Relaxed point defects in ZnAgGaTe3 (C222)

Each is one defect in a periodic cell, named by the atoms that it adds and removes. Nearby atoms may have rearranged, and its site needn't be the most stable one. Unless it was free, the lattice is the bulk crystal's, which may come from another functional.

One Te vacancy (Ag8Ga8Te23Zn8, charge +2), relaxed in r2SCAN+rVV10:
47
Lattice="9.1214 -3.0802 -6.2918 9.1214 -3.0802 6.2918 -9.1214 -9.2405 0" pbc="T T T"
Ag 6.061 -6.164 -6.187
Te 7.692 -4.542 -4.677
Te 4.525 -7.728 -4.544
Ga 6.203 -9.229 -3.173
Zn 9.151 -6.209 -3.175
Ga 6.088 -3.04 -3.19
Ga 2.989 -6.105 -3.15
Zn -0.379 -8.772 -2.801
Ga 3.47 -12.703 -2.729
Te 4.56 -10.669 -1.651
Te 4.585 -4.6 -1.694
Te -1.397 -10.863 -1.649
Te 10.515 -10.749 -1.581
Te 7.639 -7.697 -1.581
Te -1.508 -4.636 -1.562
Te 10.586 -4.585 -1.595
Te 1.522 -7.605 -1.524
Ag -2.929 -9.274 -0.052
Ag 12.189 -6.193 -0.054
Ag 6 -12.322 -0.002
Zn 9.102 -9.21 0.006
Ag 6.037 -6.157 0
Zn 0.003 -6.099 0.018
Ag 3.087 -3.117 0.021
Zn 0.039 -12.309 0.052
Ag 3.034 -9.215 0.083
Te 7.544 -10.679 1.549
Te 10.607 -7.743 1.546
Te 7.683 -4.637 1.549
Te 1.473 -10.802 1.6
Te -1.461 -7.655 1.555
Te 1.505 -4.644 1.591
Te 13.633 -4.622 1.648
Te 4.647 -1.569 1.618
Te 4.536 -7.656 1.701
Ga 2.978 -12.319 3.127
Zn -0.014 -9.241 3.117
Zn 9.122 -6.232 3.123
Ga 6.146 -3.174 3.09
Ga 6.055 -9.19 3.179
Ga 2.966 -6.163 3.182
Te 4.571 -10.858 4.629
Te -1.561 -10.782 4.648
Te 4.593 -4.658 4.615
Te 10.642 -4.664 4.672
Zn 8.775 -3.415 5.871
Ag 3.331 -8.948 6.009

One Te vacancy (Ag8Ga8Te23Zn8, charge -2), relaxed in r2SCAN+rVV10:
47
Lattice="9.1214 -3.0802 -6.2918 9.1214 -3.0802 6.2918 -9.1214 -9.2405 0" pbc="T T T"
Ag 3.082 -9.2 -6.166
Te 7.615 -4.585 -4.765
Te 1.559 -10.877 -4.598
Te 4.686 -7.846 -4.377
Zn -0.008 -9.262 -3.25
Zn 9.124 -6.159 -3.167
Ga 6.109 -3.029 -3.211
Ga 3.063 -6.235 -3.122
Ga 3.181 -12.069 -2.442
Ga 5.966 -9.503 -2.429
Te 4.532 -4.528 -1.674
Te 7.54 -13.727 -1.578
Te -1.511 -10.799 -1.584
Te 10.63 -10.768 -1.577
Te 1.581 -7.837 -1.565
Te -1.442 -4.777 -1.621
Te 7.732 -7.633 -1.515
Te 10.516 -4.683 -1.52
Ag 5.619 -11.664 -0.857
Ag 3.524 -9.884 -0.872
Zn 9.086 -15.24 0.046
Zn 9.147 -9.205 0.029
Ag 5.993 -6.161 0.032
Ag 12.246 -6.156 0.037
Ag -3.07 -3.264 0.039
Zn 9.101 -3.115 0.017
Ag 3.045 -2.92 0.035
Ag -3.091 -9.289 0.112
Zn 0.02 -6.322 0.055
Te 7.544 -10.814 1.422
Te 1.585 -10.743 1.414
Te 4.683 -13.685 1.516
Te 4.444 -7.868 1.527
Te 1.496 -4.67 1.534
Te 10.667 -7.764 1.644
Te 7.582 -4.564 1.637
Te -1.569 -7.617 1.694
Te -4.694 -10.648 1.898
Ga 3.023 -12.274 3.047
Zn 0.019 -9.223 3.037
Ga 6.104 -9.287 3.052
Ga 3.014 -6.217 3.089
Zn 9.122 -6.162 3.161
Ga 6.062 -3.013 3.154
Te 4.557 -10.776 4.624
Te 4.588 -4.713 4.616
Te 10.559 -4.46 4.668

One Te vacancy (Ag8Ga8Te23Zn8, charge -1, atomic moments summing to 0.7 μB), relaxed in r2SCAN+rVV10:
47
Lattice="9.1214 -3.0802 -6.2918 9.1214 -3.0802 6.2918 -9.1214 -9.2405 0" pbc="T T T"
Ag 3.105 -9.206 -6.163
Te 7.619 -4.579 -4.745
Te 1.569 -10.856 -4.573
Te 4.674 -7.817 -4.37
Zn -0.026 -9.25 -3.222
Zn 9.125 -6.161 -3.169
Ga 6.101 -3.011 -3.208
Ga 3.039 -6.21 -3.087
Ga 3.168 -12.088 -2.552
Ga 5.957 -9.486 -2.542
Te 4.537 -4.517 -1.66
Te 7.551 -13.727 -1.56
Te -1.526 -10.785 -1.573
Te 10.643 -10.777 -1.568
Te -1.441 -4.78 -1.626
Te 1.574 -7.838 -1.544
Te 7.704 -7.673 -1.505
Te 10.538 -4.65 -1.504
Ag 5.615 -11.665 -0.895
Ag 3.518 -9.902 -0.908
Zn 9.152 -9.231 0.035
Ag 6.004 -6.155 0.039
Ag 12.242 -6.167 0.042
Ag -3.036 -3.258 0.039
Zn 9.09 -3.086 0.024
Ag 3.023 -2.913 0.038
Zn 9.104 -15.262 0.06
Ag -3.115 -9.277 0.118
Zn 0.005 -6.303 0.067
Te 7.535 -10.832 1.41
Te 1.595 -10.731 1.401
Te 4.685 -13.677 1.496
Te 4.448 -7.88 1.505
Te 1.498 -4.67 1.548
Te 10.658 -7.763 1.64
Te 7.588 -4.56 1.636
Te -1.576 -7.636 1.719
Te -4.679 -10.667 1.911
Ga 3.028 -12.267 3.038
Ga 6.103 -9.295 3.043
Zn 0.038 -9.234 3.061
Ga 3.024 -6.239 3.084
Zn 9.124 -6.161 3.159
Ga 6.082 -3.035 3.194
Te 4.557 -10.776 4.618
Te 4.582 -4.727 4.628
Te 10.561 -4.456 4.664

One Ga vacancy (Ag8Ga7Te24Zn8, charge -3), relaxed in r2SCAN+rVV10:
47
Lattice="9.1214 -3.0802 -6.2918 9.1214 -3.0802 6.2918 -9.1214 -9.2405 0" pbc="T T T"
Ag 6.05 -6.155 -6.271
Ag 2.99 -9.273 -6.232
Te 1.535 -10.906 -4.653
Te 7.655 -4.567 -4.718
Te 4.593 -7.733 -4.585
Zn 0.056 -9.334 -3.253
Ga 6.145 -3.059 -3.158
Ga 3.011 -6.214 -3.139
Ga 6.078 -9.31 -2.974
Zn 9.211 -6.038 -3.035
Te 4.419 -10.892 -1.889
Te 4.557 -4.617 -1.692
Te 10.712 -4.451 -1.673
Te -1.473 -10.812 -1.571
Te 10.599 -10.75 -1.589
Te 1.475 -7.709 -1.568
Te 7.682 -7.704 -1.594
Te -1.476 -4.659 -1.582
Ag 5.984 -12.183 -0.101
Ag 3.182 -9.348 -0.064
Ag 12.106 -6.11 -0.064
Zn 9.172 -3.209 -0.064
Zn 9.139 -15.248 0.021
Zn 9.112 -9.233 0.011
Zn 0.004 -6.19 0.035
Ag 6.052 -6.183 0.002
Ag -3.138 -9.385 0.076
Ag 3.182 -3.005 0.05
Te 4.572 -13.847 1.643
Te 1.47 -10.821 1.567
Te 7.625 -10.752 1.585
Te 10.641 -7.753 1.588
Te -1.525 -7.667 1.586
Te 1.473 -4.61 1.564
Te 7.661 -4.624 1.585
Te 4.518 -7.706 1.688
Te -4.678 -10.702 1.857
Ga 6.07 -3.036 2.994
Ga 2.996 -12.323 3.136
Zn -0.04 -9.259 3.137
Ga 6.105 -9.251 3.148
Zn 9.158 -6.155 3.148
Ga 2.974 -6.119 3.152
Te 4.561 -10.793 4.646
Te 4.575 -4.615 4.597
Te -1.542 -10.826 4.678
Te 10.603 -4.575 4.735

One Ga vacancy (Ag8Ga7Te24Zn8, charge -2, atomic moments summing to 0.7 μB), relaxed in r2SCAN+rVV10:
47
Lattice="9.1214 -3.0802 -6.2918 9.1214 -3.0802 6.2918 -9.1214 -9.2405 0" pbc="T T T"
Ag 6.061 -6.161 -6.278
Ag 2.985 -9.274 -6.235
Te 1.529 -10.897 -4.656
Te 7.654 -4.574 -4.717
Te 4.58 -7.72 -4.59
Zn 0.052 -9.331 -3.24
Ga 6.141 -3.065 -3.159
Ga 3.009 -6.195 -3.133
Ga 6.086 -9.301 -2.998
Zn 9.203 -6.054 -3.04
Te 4.399 -10.92 -1.959
Te 4.557 -4.606 -1.672
Te 10.704 -4.457 -1.683
Te -1.461 -10.83 -1.57
Te 10.602 -10.75 -1.585
Te 1.494 -7.723 -1.569
Te 7.677 -7.712 -1.588
Te -1.462 -4.67 -1.575
Ag 5.947 -12.148 -0.108
Ag 3.194 -9.376 -0.077
Ag 12.106 -6.114 -0.073
Zn 9.13 -15.254 0.033
Zn 9.117 -9.233 0.021
Zn 0.019 -6.198 0.049
Ag 6.059 -6.183 0.003
Zn 9.178 -3.223 -0.042
Ag 3.145 -3.001 0.048
Ag -3.112 -9.384 0.051
Te 4.567 -13.847 1.639
Te 1.474 -10.823 1.565
Te 7.628 -10.76 1.581
Te -1.522 -7.673 1.582
Te 10.632 -7.736 1.593
Te 1.477 -4.616 1.574
Te 7.64 -4.609 1.598
Te 4.531 -7.72 1.681
Te -4.659 -10.689 1.829
Ga 6.072 -3.019 3.034
Ga 3.001 -12.32 3.139
Zn -0.031 -9.252 3.137
Ga 2.98 -6.133 3.15
Ga 6.115 -9.257 3.154
Zn 9.147 -6.147 3.158
Te 4.574 -4.617 4.603
Te -1.549 -10.791 4.697
Te 4.565 -10.79 4.651
Te 10.591 -4.56 4.734

One interstitial Te atom (Ag8Ga8Te25Zn8, charge -2), loosely relaxed in r2SCAN+rVV10:
49
Lattice="9.1214 -3.0802 -6.2918 9.1214 -3.0802 6.2918 -9.1214 -9.2405 0" pbc="T T T"
Te 1.469 -10.775 -4.918
Te 7.649 -4.816 -4.937
Te 4.38 -7.647 -4.644
Zn 9.073 -6.513 -3.569
Ga 2.891 -12.432 -3.387
Zn 0.007 -9.311 -3.265
Ga 5.872 -9.211 -3.137
Ga 2.902 -6.104 -3.113
Ga 6.559 -3.462 -2.975
Te 10.55 -4.922 -2.196
Te 4.369 -10.851 -1.718
Te 7.607 -7.759 -1.682
Te 1.415 -7.746 -1.658
Te 4.606 -4.726 -1.626
Te 7.499 -13.835 -1.519
Te -1.011 -11.087 -1.528
Te 10.572 -10.545 -1.436
Ag -2.759 -9.397 -0.358
Zn -0.107 -6.302 -0.093
Ag 3.1 -3.022 -0.06
Ag 3.067 -9.178 0.031
Ag 5.829 -12.356 0.082
Zn 9.112 -9.047 0.134
Ag 6.246 -6.136 0.061
Te 2.448 -13.118 0.466
Zn 0.199 -11.915 0.615
Ag 12.975 -6.386 0.669
Te 1.581 -4.879 1.295
Te -4.435 -10.686 1.478
Te 7.618 -10.721 1.518
Te -1.732 -7.573 1.555
Te 10.641 -7.544 1.643
Te 4.64 -7.65 1.698
Te 7.648 -4.439 1.666
Te 1.335 -10.078 2.001
Te 5.22 -13.938 2.269
Ga 2.92 -12.188 2.872
Ga 6.156 -9.237 3.145
Ga 2.968 -6.154 3.121
Ga 6.041 -2.979 3.126
Zn 9.136 -6.003 3.222
Zn -0.332 -8.821 3.42
Te 4.647 -10.845 4.533
Te 4.414 -4.48 4.561
Te 7.636 -7.698 4.688
Te 10.669 -4.47 4.682
Ag 3.133 -9.257 6.072
Ag 5.821 -6.207 6.132
Zn 9.073 -3.098 6.217

One interstitial Te atom (Ag8Ga8Te25Zn8, charge -1, atomic moments summing to 0.6 μB), loosely relaxed in r2SCAN+rVV10:
49
Lattice="9.1214 -3.0802 -6.2918 9.1214 -3.0802 6.2918 -9.1214 -9.2405 0" pbc="T T T"
Te 1.477 -10.75 -4.857
Te 7.735 -4.693 -4.769
Te 4.446 -7.678 -4.627
Ga 3.056 -12.318 -3.441
Zn 9.029 -6.416 -3.321
Zn 0.052 -9.216 -3.228
Ga 2.955 -6.098 -3.151
Ga 5.969 -9.21 -3.13
Ga 6.386 -3.263 -3.027
Te 11.059 -5.13 -2.275
Te 4.441 -10.814 -1.711
Te 4.587 -4.652 -1.658
Te -1.175 -10.938 -1.602
Te 1.487 -7.685 -1.629
Te 7.588 -7.749 -1.587
Te -1.458 -4.691 -1.588
Te 7.557 -13.882 -1.524
Te 10.601 -10.599 -1.443
Ag -2.804 -9.216 -0.265
Ag 5.982 -12.279 0.019
Ag 3.073 -9.167 0.026
Zn -0.018 -6.25 -0.033
Ag 6.118 -6.119 0.041
Ag -3.028 -3.195 0.044
Ag 3.105 -3.038 -0.006
Zn 9.11 -9.116 0.097
Te 2.089 -13.014 0.191
Ag 12.556 -6.345 0.299
Zn -0.151 -11.851 0.584
Te 1.542 -4.774 1.442
Te -4.345 -10.701 1.459
Te 7.634 -10.719 1.562
Te -1.603 -7.572 1.602
Te 10.565 -7.606 1.646
Te 4.62 -7.676 1.711
Te 7.574 -4.492 1.686
Te 1.335 -10.193 1.93
Te 14.073 -4.756 1.903
Ga 2.898 -12.351 2.839
Ga 6.122 -9.269 3.177
Ga 2.998 -6.166 3.152
Zn 9.085 -6.059 3.224
Ga 6.023 -3.021 3.183
Zn -0.267 -8.905 3.444
Te 4.566 -10.883 4.493
Te 4.626 -4.714 4.644
Te 10.641 -4.546 4.687
Ag 3.154 -9.276 6.126
Zn 9.132 -3.092 6.234

One interstitial Zn atom (Ag8Ga8Te24Zn9, charge +1, atomic moments summing to 0.6 μB), relaxed in r2SCAN+rVV10:
49
Lattice="9.1214 -3.0802 -6.2918 9.1214 -3.0802 6.2918 -9.1214 -9.2405 0" pbc="T T T"
Ag 3.043 -9.174 -6.184
Te 7.685 -4.674 -4.756
Te 1.509 -10.85 -4.727
Te 4.591 -7.68 -4.571
Zn 0.134 -9.249 -3.152
Zn 9.139 -6.193 -3.157
Ga 6.11 -3.3 -3.177
Ga 3.04 -12.318 -3.133
Ga 6.133 -9.278 -3.146
Ga 2.981 -6.19 -3.13
Te -1.453 -10.907 -1.669
Te 4.613 -10.828 -1.635
Te 7.657 -7.746 -1.6
Te 4.509 -4.675 -1.62
Te 10.576 -4.56 -1.604
Te 7.614 -13.858 -1.527
Te 1.495 -7.684 -1.548
Te -1.438 -4.602 -1.529
Te 1.421 -1.546 -1.521
Ag -3.061 -9.245 -0.152
Zn 9.284 -9.16 -0.145
Ag 12.102 -6.22 -0.101
Ag 3.104 -9.271 -0.02
Ag 15.14 -9.24 -0.016
Zn 0.003 -6.181 0.03
Ag 6.112 -6.174 -0.022
Zn 18.212 -6.162 0.001
Ag 3.072 -3.061 0.035
Zn 9.187 -3.159 0.113
Ag 6.063 -12.332 0.192
Te 1.388 -10.704 1.538
Te -1.522 -7.694 1.538
Te -4.531 -10.739 1.647
Te 7.718 -10.64 1.628
Te 4.558 -7.668 1.627
Te 10.603 -7.721 1.607
Te 1.49 -4.663 1.576
Te 7.613 -4.59 1.606
Te 13.588 -4.72 1.749
Ga 2.787 -12.3 3.134
Zn 6.116 -12.322 3.112
Ga 3.006 -6.148 3.12
Zn -0.089 -9.215 3.157
Ga 6.155 -9.045 3.163
Zn 9.104 -6.143 3.158
Ga 6.124 -3.03 3.156
Te 4.515 -10.687 4.531
Te 4.573 -4.62 4.584
Te 1.529 -7.721 4.669

One interstitial Ga atom (Ag8Ga9Te24Zn8, charge +3), loosely relaxed in r2SCAN+rVV10:
49
Lattice="9.1214 -3.0802 -6.2918 9.1214 -3.0802 6.2918 -9.1214 -9.2405 0" pbc="T T T"
Ag 3.046 -9.147 -6.173
Te 1.56 -10.88 -4.754
Te 7.647 -4.654 -4.766
Te 4.617 -7.688 -4.565
Zn 0.269 -9.252 -3.173
Zn 9.124 -6.179 -3.164
Ga 6.086 -3.336 -3.173
Ga 3.076 -12.318 -3.125
Ga 6.142 -9.29 -3.141
Ga 3.015 -6.217 -3.112
Te -1.456 -10.891 -1.744
Te 4.621 -10.817 -1.628
Te 7.668 -7.754 -1.612
Te 4.52 -4.669 -1.612
Te 10.541 -4.518 -1.615
Te 7.605 -13.864 -1.505
Te 1.506 -7.672 -1.519
Te -1.465 -4.602 -1.503
Te 1.431 -1.551 -1.524
Zn 9.362 -9.119 -0.219
Ag -3.053 -9.268 -0.115
Ag 11.996 -6.244 -0.117
Ag 3.107 -9.274 -0.017
Ag 15.108 -9.213 -0.031
Zn -0.004 -6.173 0.039
Ag 6.128 -6.187 -0.038
Zn 18.211 -6.16 0.003
Ag 3.076 -3.069 0.037
Ag 6.077 -12.311 0.196
Zn 9.221 -3.217 0.202
Te -1.521 -7.694 1.532
Te 1.416 -10.714 1.564
Te 10.59 -7.756 1.65
Te 4.546 -7.648 1.607
Te 1.474 -4.643 1.565
Te 7.583 -4.596 1.627
Te -4.531 -10.761 1.658
Te 7.742 -10.632 1.668
Te 13.538 -4.698 1.73
Ga 6.131 -12.323 3.075
Ga 6.145 -8.979 3.135
Ga 3.008 -6.126 3.098
Ga 2.728 -12.312 3.151
Zn -0.115 -9.222 3.171
Zn 9.076 -6.145 3.168
Ga 6.112 -3.028 3.178
Te 4.505 -10.736 4.496
Te 1.561 -7.738 4.634
Te 4.531 -4.595 4.592

One interstitial Ga atom (Ag8Ga9Te24Zn8, charge +2, atomic moments summing to 0.7 μB), relaxed in r2SCAN+rVV10:
49
Lattice="9.1214 -3.0802 -6.2918 9.1214 -3.0802 6.2918 -9.1214 -9.2405 0" pbc="T T T"
Ag 2.995 -9.132 -6.171
Te 7.656 -4.632 -4.755
Te 1.523 -10.865 -4.723
Te 4.603 -7.689 -4.574
Zn 0.175 -9.25 -3.152
Zn 9.132 -6.177 -3.177
Ga 6.114 -3.27 -3.16
Ga 3.054 -12.327 -3.126
Ga 6.141 -9.27 -3.133
Ga 3.006 -6.201 -3.12
Te -1.429 -10.908 -1.627
Te 4.609 -10.813 -1.643
Te 7.654 -7.72 -1.611
Te 4.524 -4.648 -1.633
Te 10.566 -4.558 -1.614
Te 7.616 -13.864 -1.529
Te 1.504 -7.68 -1.536
Te -1.448 -4.624 -1.524
Zn 9.281 -9.13 -0.163
Ag -3.069 -9.242 -0.098
Ag 12.028 -6.274 -0.13
Zn 9.101 -15.391 -0.005
Ag 3.097 -9.282 -0.01
Ag 15.145 -9.235 -0.019
Zn 0.007 -6.182 0.034
Ag 6.094 -6.168 -0.024
Ag 3.074 -3.06 0.031
Zn 9.188 -3.194 0.136
Ag 6.061 -12.327 0.162
Te 1.428 -10.752 1.565
Te 7.755 -10.629 1.592
Te -1.513 -7.685 1.551
Te 4.556 -7.675 1.625
Te 10.596 -7.747 1.637
Te 1.487 -4.651 1.564
Te 7.605 -4.608 1.618
Te -4.532 -10.761 1.662
Te 13.531 -4.737 1.692
Ga 2.805 -12.311 3.149
Ga 6.122 -12.324 3.09
Ga 6.16 -9.05 3.138
Ga 3.018 -6.138 3.1
Zn -0.076 -9.227 3.159
Zn 9.097 -6.148 3.167
Ga 6.129 -3.039 3.162
Te 4.477 -10.684 4.562
Te 1.526 -7.691 4.645
Te 4.57 -4.622 4.583
Te 10.565 -4.614 4.754

Te in place of one Ag atom (Ag7Ga8Te25Zn8, charge +3), loosely relaxed in r2SCAN+rVV10:
48
Lattice="9.1214 -3.0802 -6.2918 9.1214 -3.0802 6.2918 -9.1214 -9.2405 0" pbc="T T T"
Ag 3.033 -9.213 -6.247
Te 1.444 -10.796 -4.726
Te 7.628 -4.578 -4.708
Te 4.543 -7.657 -4.644
Zn 0.042 -9.122 -3.21
Zn 9.097 -6.161 -3.151
Ga 2.972 -6.142 -3.172
Ga 6.015 -3.159 -3.203
Ga 2.911 -12.221 -3.087
Ga 6.024 -9.155 -3.111
Te -1.374 -10.922 -1.685
Te 4.573 -10.791 -1.679
Te 4.539 -4.655 -1.665
Te 10.595 -10.757 -1.594
Te 1.501 -7.673 -1.593
Te 7.637 -7.75 -1.596
Te 10.572 -4.576 -1.582
Zn 0.053 -6.093 -0.126
Ag 6.054 -12.32 0.003
Te -3.124 -9.26 0.023
Ag 3.079 -9.235 -0.031
Zn 9.136 -9.237 -0.015
Ag 15.155 -9.193 -0.004
Ag 6.042 -6.199 -0.019
Zn 18.223 -6.165 0.001
Ag 12.154 -6.133 0.008
Ag 3.044 -3.117 -0.015
Zn 9.156 -3.135 0.112
Te 7.633 -10.735 1.541
Te 1.53 -10.814 1.569
Te 10.598 -7.732 1.555
Te 1.458 -4.669 1.582
Te 7.641 -4.661 1.567
Te 4.558 -13.848 1.661
Te 4.549 -7.718 1.673
Te -1.372 -7.565 1.657
Te 4.444 -1.71 1.864
Ga 2.942 -12.415 3.122
Ga 6.249 -9.137 3.075
Ga 3.004 -6.169 3.143
Zn 9.169 -6.176 3.137
Zn 0.073 -9.352 3.198
Ga 6.254 -3.195 3.222
Te 4.46 -10.611 4.464
Te 4.523 -4.585 4.614
Te -1.486 -10.807 4.731
Te 7.635 -7.66 4.72
Te 10.589 -4.599 4.742

Te in place of one Ag atom (Ag7Ga8Te25Zn8, charge +1), loosely relaxed in r2SCAN+rVV10:
48
Lattice="9.1214 -3.0802 -6.2918 9.1214 -3.0802 6.2918 -9.1214 -9.2405 0" pbc="T T T"
Zn 0.025 -12.317 -6.272
Te 7.663 -4.671 -4.801
Te 1.53 -10.805 -4.706
Te 4.58 -7.711 -4.523
Ga 6.089 -3.197 -3.302
Zn 0.138 -9.077 -3.234
Ga 6.209 -9.199 -3.07
Ga 3.001 -6.148 -3.118
Zn 9.147 -6.149 -3.148
Ga 3.015 -12.209 -3.028
Te -1.342 -10.95 -1.847
Te 4.587 -4.616 -1.686
Te 4.595 -10.701 -1.602
Te 10.564 -4.522 -1.559
Te 10.67 -10.741 -1.55
Te 7.699 -7.674 -1.528
Te 1.465 -7.611 -1.526
Te -1.432 -4.638 -1.537
Te -3.572 -9.785 -0.613
Ag 6.068 -12.317 -0.004
Ag 3.035 -9.196 0.02
Zn 9.2 -9.202 -0.006
Ag -5.978 -6.156 0.049
Ag 6.052 -6.147 0.006
Ag 12.135 -6.124 -0.009
Ag 3.005 -3.14 -0.043
Zn -0.088 -6.225 0.137
Zn 9.083 -3.098 0.096
Te 7.672 -10.717 1.525
Te 4.558 -13.848 1.639
Te 1.406 -10.742 1.554
Te -1.619 -7.719 1.637
Te 10.625 -7.709 1.615
Te 1.464 -4.688 1.601
Te 7.601 -4.596 1.635
Te 4.561 -7.671 1.682
Te 4.385 -1.728 1.943
Ga 2.907 -12.336 3.022
Ga 6.284 -9.105 3.059
Zn -0.017 -9.127 3.171
Ga 3.025 -6.129 3.173
Zn 9.147 -6.142 3.174
Ga 6.2 -3.1 3.291
Te 4.469 -10.613 4.365
Te 4.556 -4.621 4.687
Te 10.622 -4.555 4.708
Te -1.418 -10.771 4.761
Ag 5.999 -6.248 6.285

Te in place of one Ag atom (Ag7Ga8Te25Zn8, charge +2, atomic moments summing to 0.6 μB), loosely relaxed in r2SCAN+rVV10:
48
Lattice="9.1214 -3.0802 -6.2918 9.1214 -3.0802 6.2918 -9.1214 -9.2405 0" pbc="T T T"
Te 1.48 -10.818 -4.718
Te 7.647 -4.584 -4.718
Te 4.598 -7.709 -4.631
Zn 0.019 -9.208 -3.163
Ga 3.032 -6.167 -3.178
Zn 9.115 -6.156 -3.161
Ga 6.122 -3.086 -3.168
Ga 2.917 -12.283 -3.066
Ga 6.122 -9.164 -3.072
Te 4.586 -10.8 -1.694
Te 4.576 -4.624 -1.709
Te 10.613 -10.775 -1.582
Te -1.548 -10.744 -1.587
Te 1.518 -7.68 -1.615
Te 7.672 -7.702 -1.551
Te 10.51 -4.548 -1.554
Zn 0.067 -6.104 -0.146
Ag 12.108 -6.145 -0.057
Zn -0.104 -12.279 0.025
Ag 6.031 -12.318 0.024
Ag 3.061 -9.27 -0.041
Zn 9.161 -9.241 -0.02
Ag 15.181 -9.219 0.002
Ag -6.021 -6.191 0.027
Ag 6.044 -6.135 -0.021
Ag 3.054 -3.12 -0.042
Zn 0.009 -0.011 0.001
Te -3.498 -8.851 0.393
Te 1.486 -10.847 1.527
Te 7.686 -10.769 1.52
Te 10.629 -7.756 1.566
Te 4.558 -7.696 1.599
Te 1.472 -4.68 1.573
Te 13.682 -4.678 1.617
Te 7.662 -4.646 1.584
Te -1.305 -7.573 1.713
Te 4.448 -1.757 1.896
Ga 2.958 -12.437 3.036
Ga 6.243 -9.161 2.992
Ga 3.01 -6.213 3.119
Zn 9.182 -6.191 3.135
Zn 0.103 -9.398 3.224
Ga 6.247 -3.237 3.259
Te 4.432 -10.604 4.298
Te 4.51 -4.647 4.627
Te 7.623 -7.696 4.682
Te 10.612 -4.588 4.711
Te -1.496 -10.824 4.752

Te in place of one Ga atom (Ag8Ga7Te25Zn8, charge +1), loosely relaxed in r2SCAN+rVV10:
48
Lattice="9.1214 -3.0802 -6.2918 9.1214 -3.0802 6.2918 -9.1214 -9.2405 0" pbc="T T T"
Ag 6.055 -6.163 -6.276
Te 1.247 -10.572 -4.93
Te 7.64 -4.581 -4.717
Te 4.568 -7.722 -4.606
Te 2.953 -12.324 -3.205
Ga 6.191 -9.205 -3.176
Zn 9.073 -6.192 -3.175
Zn -0.074 -9.136 -3.122
Ga 3.007 -6.193 -3.136
Ga 6.123 -3.096 -3.148
Te 4.577 -4.651 -1.687
Te -1.461 -10.826 -1.613
Te 10.59 -10.727 -1.591
Te 1.477 -7.67 -1.567
Te 7.639 -7.728 -1.567
Te -1.489 -4.645 -1.57
Te 4.728 -10.692 -1.526
Te 10.45 -4.762 -1.38
Ag -3.005 -9.196 -0.074
Ag 3.06 -9.22 0.014
Zn 9.125 -9.237 0.01
Zn -0.011 -6.156 0
Ag 6.068 -6.165 0.017
Ag 3.041 -3.139 -0.042
Ag 6.136 -12.395 0.077
Zn -0.054 -12.277 0.065
Ag 12.235 -6.215 0.061
Te 4.759 -1.717 1.488
Te 1.49 -10.807 1.58
Te 7.592 -10.676 1.595
Te 10.621 -7.771 1.6
Te -1.472 -7.678 1.577
Te 7.685 -4.652 1.598
Te 1.459 -4.637 1.572
Te 4.533 -7.663 1.681
Te 13.68 -4.625 1.705
Ga 2.99 -12.318 3.148
Zn 0.017 -9.233 3.141
Ga 2.966 -6.137 3.138
Ga 6.09 -9.181 3.153
Zn 9.16 -6.209 3.17
Ga 6.174 -3.182 3.154
Te 4.556 -10.771 4.595
Te 4.553 -4.636 4.613
Te -1.503 -10.817 4.653
Te 10.608 -4.59 4.713
Ag 3.101 -9.192 6.238
Zn 9.058 -3.103 6.216

Ag in place of one Te atom (Ag9Ga8Te23Zn8, charge -1), relaxed in r2SCAN+rVV10:
48
Lattice="9.1214 -3.0802 -6.2918 9.1214 -3.0802 6.2918 -9.1214 -9.2405 0" pbc="T T T"
Ag 3.071 -9.216 -6.198
Te 1.463 -10.927 -4.763
Te 7.594 -4.625 -4.788
Te 4.699 -7.893 -4.42
Zn -0.069 -9.355 -3.35
Zn 9.199 -6.12 -3.256
Ga 6.093 -3.056 -3.252
Ga 3.101 -6.222 -3.194
Ga 3.088 -12.143 -2.723
Ga 6.39 -9.53 -2.603
Ag 3.897 -9.833 -2.167
Te 1.536 -7.834 -1.709
Te 4.525 -4.551 -1.717
Te 7.427 -13.747 -1.568
Te -1.522 -10.827 -1.623
Te 7.873 -7.603 -1.56
Te -1.412 -4.802 -1.611
Te 10.562 -4.672 -1.567
Ag 5.767 -11.471 -0.937
Zn 8.984 -15.298 -0.056
Ag 6.08 -6.135 -0.135
Zn 9.044 -3.182 -0.071
Ag -3.109 -9.304 0.049
Zn 9.181 -9.234 0.034
Zn 0.088 -6.313 0.012
Ag -3.069 -3.288 -0.016
Ag 3.033 -2.977 -0.01
Ag 12.248 -6.113 0.06
Ag 2.889 -9.132 0.322
Te 7.517 -10.816 1.389
Te 4.706 -13.677 1.525
Te 1.535 -4.704 1.519
Te 1.403 -10.942 1.596
Te 10.677 -7.763 1.609
Te -1.467 -7.697 1.592
Te 7.579 -4.604 1.613
Te 4.658 -7.653 1.679
Te -4.685 -10.71 1.79
Ga 3.039 -12.393 3.111
Zn -0.031 -9.285 3.133
Ga 6.144 -9.344 3.103
Zn 9.124 -6.198 3.134
Ga 6.043 -3.045 3.117
Ga 3.013 -6.167 3.168
Te 4.53 -10.792 4.617
Te 1.502 -7.708 4.703
Te 4.58 -4.664 4.662
Te 10.521 -4.542 4.682
